Relaxed structures: I-42d MgGeAs2(001) on R3m CsGeI3(11-20)

3 cells of MgGeAs2(001) on 2 of CsGeI3(11-20), with [010] along [1-10-1]; the film is strained by +0.5% and −5.0% in the plane and +3.1% along its normal. The learned potential PET-MAD placed the film on the substrate, for up to three pairs of terminations. DFT then relaxed up to 6 Å on each side of the interface, with the rest of the substrate held and the rest of the film rigid, and the same atoms of each slab alone.

The interface (48 As, 12 Cs, 36 Ge, 36 I and 24 Mg atoms), relaxed in r2SCAN+rVV10:
156
Lattice="5.9553 0 0 0.4661 17.0018 0 0 0 61.44" pbc="T T F"
I 3.173 2.799 6.621
I 3.406 11.3 6.621
Ge 3.184 0.594 8.212
Ge 3.417 9.095 8.212
I 5.899 0.033 8.297
I 6.132 8.534 8.297
Cs 0.163 4.217 8.775
Cs 0.396 12.718 8.775
I 3.145 6.309 10.526
I 3.378 14.809 10.526
I 3.036 1.965 10.591
I 3.269 10.466 10.591
I 6.019 4.215 12.633
Ge 3.276 4.501 12.633
Cs 6.187 8.499 12.633
I 6.252 12.716 12.633
Ge 3.51 13.002 12.633
Cs 6.42 16.999 12.633
I 3.01 2.07 14.736
I 3.126 6.321 14.698
I 3.243 10.571 14.736
I 3.359 14.822 14.698
Ge 3.16 0.25 16.802
Cs 6.07 4.248 16.802
I 6.135 8.465 16.802
Ge 3.393 8.751 16.802
Cs 6.303 12.749 16.802
I 6.369 16.966 16.802
I 3.01 2.07 18.868
I 3.126 6.321 18.906
I 3.243 10.571 18.868
I 3.359 14.822 18.906
I 6.019 4.215 20.972
Ge 3.276 4.501 20.972
Cs 6.187 8.499 20.972
I 6.252 12.716 20.972
Ge 3.51 13.002 20.972
Cs 6.42 16.999 20.972
I 3.126 6.321 23.038
I 3.359 14.822 23.038
I 3.01 2.07 23.076
I 3.243 10.571 23.076
Ge 3.16 0.25 25.142
Cs 6.07 4.248 25.142
I 6.135 8.465 25.142
Ge 3.393 8.751 25.142
Cs 6.303 12.749 25.142
I 6.369 16.966 25.142
I 3.073 2.211 27.087
I 3.241 10.693 27.181
I 3.743 14.967 27.537
I 3.003 6.446 27.648
Cs 0.275 0.175 28.805
Cs 5.891 8.412 28.858
I 6.004 4.155 29.066
Ge 3.384 4.512 29.72
I 1.218 13.661 30.477
Ge 4.109 13.995 30.669
As 4.506 5.727 31.65
I 1.756 2.22 31.818
As 4.668 16.215 31.778
I 1.915 8.607 31.97
As 4.436 12.116 32.7
Mg 5.703 3.83 33.03
Mg 0.516 14.831 33.069
Ge 3.086 6.454 33.404
Ge 3.044 0.443 33.473
Mg 5.736 9.808 33.462
Ge 2.425 12.819 33.842
As 4.383 2.129 34.639
As 1.402 5.187 34.642
As 4.875 13.466 34.735
As 4.48 7.894 34.786
As 1.753 16.436 34.756
As 1.614 10.844 34.982
Mg 2.874 3.624 36.144
Ge 5.807 0.838 36.151
Ge 5.936 6.492 36.158
Mg 3.194 14.911 36.205
Mg 3.031 9.257 36.371
Ge 6.084 12.086 36.358
As 1.216 2.23 37.603
As 4.538 5.063 37.571
As 4.869 16.399 37.571
As 1.323 7.843 37.652
As 4.665 10.724 37.706
As 1.516 13.552 37.668
Mg 2.797 0.812 39.07
Ge 5.854 3.647 39.082
Mg 2.952 6.479 39.07
Ge 6.009 9.314 39.082
Mg 3.108 12.146 39.07
Ge 6.164 14.981 39.082
As 4.338 2.342 40.477
As 1.413 4.949 40.476
As 4.494 8.009 40.477
As 1.568 10.617 40.476
As 4.649 13.676 40.477
As 1.724 16.284 40.476
Ge 2.876 3.646 41.911
Ge 3.031 9.314 41.911
Ge 3.187 14.981 41.911
Mg 5.779 0.815 41.959
Mg 5.934 6.482 41.959
Mg 6.09 12.15 41.959
As 1.5 2.24 43.331
As 4.255 5.056 43.327
As 1.655 7.907 43.331
As 4.41 10.723 43.327
As 1.811 13.574 43.331
As 4.566 16.39 43.327
Ge 2.798 0.813 44.788
Mg 5.852 3.645 44.775
Ge 2.954 6.481 44.788
Mg 6.008 9.313 44.775
Ge 3.109 12.148 44.788
Mg 6.163 14.98 44.775
As 4.313 2.116 46.182
As 1.438 5.175 46.182
As 4.468 7.783 46.182
As 1.594 10.842 46.182
As 4.624 13.45 46.182
As 1.749 16.51 46.182
Ge 5.776 0.813 47.616
Ge 5.931 6.48 47.616
Ge 6.087 12.147 47.616
Mg 2.879 3.649 47.664
Mg 3.034 9.316 47.664
Mg 3.19 14.983 47.664
As 1.2 2.222 49.032
As 4.555 5.073 49.036
As 1.355 7.89 49.032
As 4.711 10.741 49.036
As 1.51 13.557 49.032
As 4.866 16.408 49.036
Mg 2.792 0.764 50.528
Ge 5.843 3.662 50.462
Mg 2.948 6.432 50.528
Ge 5.999 9.33 50.462
Mg 3.103 12.099 50.528
Ge 6.154 14.997 50.462
As 4.394 2.34 51.895
As 4.55 8.008 51.895
As 4.705 13.675 51.895
As 1.302 4.976 51.976
As 1.457 10.643 51.976
As 1.613 16.311 51.976
Ge 2.539 3.241 53.104
Ge 2.695 8.908 53.104
Ge 2.85 14.576 53.104
Mg 0.044 1.154 53.547
Mg 0.199 6.822 53.547
Mg 0.355 12.489 53.547
As 2.184 1.801 54.822
As 2.339 7.468 54.822
As 2.495 13.136 54.822

The strained slab of I-42d MgGeAs2(001) alone (48 As, 24 Ge and 24 Mg atoms), relaxed in r2SCAN+rVV10:
96
Lattice="5.9553 0 0 0.4661 17.0018 0 0 0 38.4" pbc="T T F"
As 3.55 4.697 7.761
As 4.128 15.845 7.923
As 4.614 12.25 8.471
Mg 0.478 15.052 8.98
Mg 5.659 4.005 9.074
Ge 3.254 0.4 9.507
Ge 3.191 6.118 9.466
Ge 2.497 12.952 9.453
Mg 5.455 10.07 9.655
As 4.469 2.171 10.608
As 4.477 7.813 10.636
As 4.885 13.514 10.576
As 1.759 16.615 10.635
As 1.35 5.206 10.688
As 1.712 10.93 10.703
Mg 3.148 14.949 12.01
Ge 5.815 0.849 12.144
Mg 2.869 3.594 12.073
Ge 5.908 6.527 12.161
Mg 2.991 9.276 12.177
Ge 6.125 12.087 12.184
As 4.516 5.059 13.509
As 4.686 10.708 13.545
As 1.532 13.556 13.54
As 4.844 16.372 13.477
As 1.228 2.234 13.562
As 1.349 7.881 13.57
Mg 2.801 0.811 14.979
Ge 5.857 3.646 14.991
Mg 2.956 6.478 14.979
Ge 6.013 9.313 14.991
Mg 3.111 12.145 14.979
Ge 6.168 14.981 14.991
As 4.342 2.341 16.385
As 1.417 4.949 16.385
As 4.498 8.008 16.385
As 1.572 10.616 16.385
As 4.653 13.675 16.385
As 1.728 16.283 16.385
Ge 2.88 3.645 17.82
Ge 3.035 9.313 17.82
Ge 3.191 14.98 17.82
Mg 5.783 0.814 17.867
Mg 5.938 6.481 17.867
Mg 6.094 12.149 17.867
As 1.504 2.239 19.24
As 4.259 5.055 19.235
As 1.659 7.906 19.24
As 4.414 10.722 19.235
As 1.815 13.573 19.24
As 4.57 16.39 19.235
Ge 2.802 0.812 20.696
Mg 5.856 3.644 20.684
Ge 2.958 6.48 20.696
Mg 6.011 9.312 20.684
Ge 3.113 12.147 20.696
Mg 6.167 14.979 20.684
As 4.317 2.115 22.091
As 1.442 5.174 22.091
As 4.472 7.782 22.091
As 1.598 10.842 22.091
As 4.628 13.449 22.091
As 1.753 16.509 22.091
Ge 5.78 0.812 23.525
Ge 5.935 6.479 23.525
Ge 6.091 12.146 23.525
Mg 2.883 3.648 23.573
Mg 3.038 9.315 23.573
Mg 3.194 14.982 23.573
As 1.204 2.221 24.941
As 4.559 5.073 24.945
As 1.359 7.889 24.941
As 4.715 10.74 24.945
As 1.514 13.556 24.941
As 4.87 16.407 24.945
Mg 2.796 0.764 26.436
Ge 5.847 3.661 26.371
Mg 2.952 6.431 26.436
Ge 6.003 9.329 26.371
Mg 3.107 12.098 26.436
Ge 6.158 14.996 26.371
As 4.398 2.339 27.804
As 4.554 8.007 27.804
As 4.709 13.674 27.804
As 1.306 4.975 27.885
As 1.461 10.643 27.885
As 1.617 16.31 27.885
Ge 2.543 3.24 29.013
Ge 2.698 8.908 29.013
Ge 2.854 14.575 29.013
Mg 0.048 1.153 29.455
Mg 0.203 6.821 29.455
Mg 0.359 12.488 29.455
As 2.188 1.8 30.731
As 2.343 7.467 30.731
As 2.499 13.135 30.731
